Relaxed point defects in SnSi3Ge4 (Amm2)

Each is one defect in a periodic cell, named by the atoms that it adds and removes. Nearby atoms may have rearranged, and its site needn't be the most stable one. Unless it was free, the lattice is the bulk crystal's, which may come from another functional.

One interstitial Si atom (Ge24Si19Sn6, charge +2), relaxed in r2SCAN+rVV10:
49
Lattice="8.0099 -4.0136 5.6822 8.0099 -4.0136 -5.6822 8.0099 8.0272 0" pbc="T T T"
Si 12.034 0.038 -5.61
Sn 16.003 4.016 -5.636
Ge 10.026 -0.009 -4.207
Ge 14.031 0.006 -4.215
Ge 9.985 -4.022 -4.059
Ge 13.984 4.036 -4.092
Si 6.027 -2.041 -2.771
Si 10.01 -2.019 -2.789
Si 14.051 -2.005 -2.795
Si 10.023 2.021 -2.817
Si 14.081 2.029 -2.827
Si 18.033 2.005 -2.783
Ge 12.054 2.316 -1.567
Ge 12.029 -2.086 -1.461
Ge 16.042 -2.114 -1.454
Ge 12.017 5.95 -1.46
Ge 12.011 -5.9 -1.448
Ge 8.019 -2.12 -1.433
Ge 8.106 2.141 -1.379
Ge 16.031 2.125 -1.443
Sn 11.99 0.208 -0.12
Sn 7.982 -0.018 0.033
Sn 15.986 -0.003 -0.003
Sn 19.977 0.038 0.049
Si 16.004 4.011 0.046
Si 12.028 -4.004 0.074
Si 16.05 -3.991 0.058
Sn 3.986 -0.023 0.062
Si 8.03 4.045 0.072
Si 12.023 4.081 0.061
Ge 9.97 -4.07 1.48
Ge 14.066 -4.057 1.494
Si 12.011 -1.827 1.533
Ge 10.017 4.032 1.466
Ge 14.015 4.025 1.47
Ge 5.994 0.003 1.63
Ge 9.974 0.002 1.636
Ge 14.012 0.01 1.632
Ge 17.956 0.012 1.602
Si 6.005 -2.004 2.897
Si 10.051 2.019 2.902
Si 14.011 2.024 2.917
Si 18.011 1.971 2.914
Si 9.95 -2.04 2.958
Si 14.102 -2.03 2.958
Ge 7.948 -1.894 4.286
Ge 12.029 -1.891 4.322
Ge 12.02 1.938 4.271
Ge 16.015 1.917 4.252

One interstitial Si atom (Ge24Si19Sn6, charge +1, atomic moments summing to 0.4 μB), loosely relaxed in r2SCAN+rVV10:
49
Lattice="8.0099 -4.0136 5.6822 8.0099 -4.0136 -5.6822 8.0099 8.0272 0" pbc="T T T"
Sn 8.007 -3.994 -5.647
Si 12.034 0.033 -5.616
Ge 10.025 -0.014 -4.21
Ge 14.025 -0.004 -4.215
Ge 9.996 -4.001 -4.071
Ge 14.002 4.019 -4.1
Si 6.045 -2.06 -2.769
Si 10.02 -2.019 -2.784
Si 14.048 -2.016 -2.796
Si 10.006 2.015 -2.82
Si 14.054 2.02 -2.826
Si 18.027 2.036 -2.778
Ge 12.027 2.298 -1.554
Ge 16.012 2.135 -1.459
Ge 12.024 5.941 -1.463
Ge 11.996 -5.873 -1.432
Ge 8.029 -2.124 -1.421
Ge 12.033 -2.082 -1.446
Ge 16.036 -2.113 -1.445
Ge 8.087 2.145 -1.379
Sn 12 0.199 -0.096
Si 16.051 -4.015 0.047
Sn 3.999 -0.017 0.045
Sn 7.986 -0.006 0.037
Sn 15.995 0.008 -0.006
Sn 19.993 0.039 0.037
Si 12.038 -3.979 0.118
Si 8.032 4.04 0.084
Si 16.004 4.002 0.052
Si 12.018 4.076 0.061
Ge 9.964 -4.074 1.494
Ge 14.094 -4.072 1.498
Ge 14.008 4.023 1.471
Ge 10.019 4.051 1.479
Si 12.019 -1.836 1.592
Ge 5.991 -0.007 1.623
Ge 9.979 0.025 1.634
Ge 14.015 0.02 1.62
Ge 17.97 0 1.59
Si 5.97 -2.008 2.897
Si 9.963 -2.029 2.931
Si 14.108 -2.04 2.924
Si 10.033 2.037 2.899
Si 14.022 2.019 2.92
Si 18.012 1.954 2.913
Ge 7.939 -1.891 4.247
Ge 12.013 -1.882 4.306
Ge 12.016 1.934 4.258
Ge 16.02 1.915 4.265

One interstitial Sn atom (Ge24Si18Sn7, charge +2), loosely relaxed in r2SCAN+rVV10:
49
Lattice="8.0099 -4.0136 5.6822 8.0099 -4.0136 -5.6822 8.0099 8.0272 0" pbc="T T T"
Si 12.042 0.039 -5.598
Sn 16.005 4.016 -5.621
Ge 10.033 -0.001 -4.209
Ge 14.041 0.007 -4.216
Ge 13.992 4.034 -4.082
Ge 9.98 -4.01 -4.047
Si 6.043 -2.049 -2.754
Si 10.012 -2.006 -2.788
Si 14.059 -1.999 -2.794
Si 10.036 2.033 -2.836
Si 14.095 2.025 -2.837
Si 18.01 1.996 -2.814
Ge 12.066 2.363 -1.618
Ge 12.003 -6.005 -1.53
Ge 12.032 -2.072 -1.486
Ge 16.033 2.122 -1.456
Ge 12.024 5.964 -1.452
Ge 8.033 -2.108 -1.42
Ge 16.035 -2.096 -1.438
Ge 8.162 2.148 -1.359
Sn 11.965 0.322 -0.115
Si 12.035 -4.153 -0.026
Sn 7.969 -0.004 0.044
Sn 15.976 0.018 0.004
Si 16.005 4.002 0.03
Si 16.055 -3.978 0.063
Sn 3.975 -0.019 0.079
Sn 19.987 0.008 0.062
Si 8.038 4.051 0.072
Si 12.026 4.089 0.052
Sn 12 -1.935 1.443
Ge 9.94 -4.108 1.486
Ge 14.094 -4.081 1.505
Ge 10.016 4.03 1.456
Ge 14.025 4.02 1.451
Ge 5.978 0.011 1.632
Ge 17.952 0.02 1.589
Ge 14.028 0.058 1.638
Ge 9.92 0.032 1.671
Si 6.009 -2.012 2.861
Si 10.043 2.042 2.922
Si 14.025 2.047 2.928
Si 18.015 1.957 2.925
Si 9.876 -2.027 3.042
Si 14.166 -2.005 3.023
Ge 7.879 -1.891 4.323
Ge 12.028 1.925 4.27
Ge 16.022 1.927 4.263
Ge 12.028 -1.892 4.366
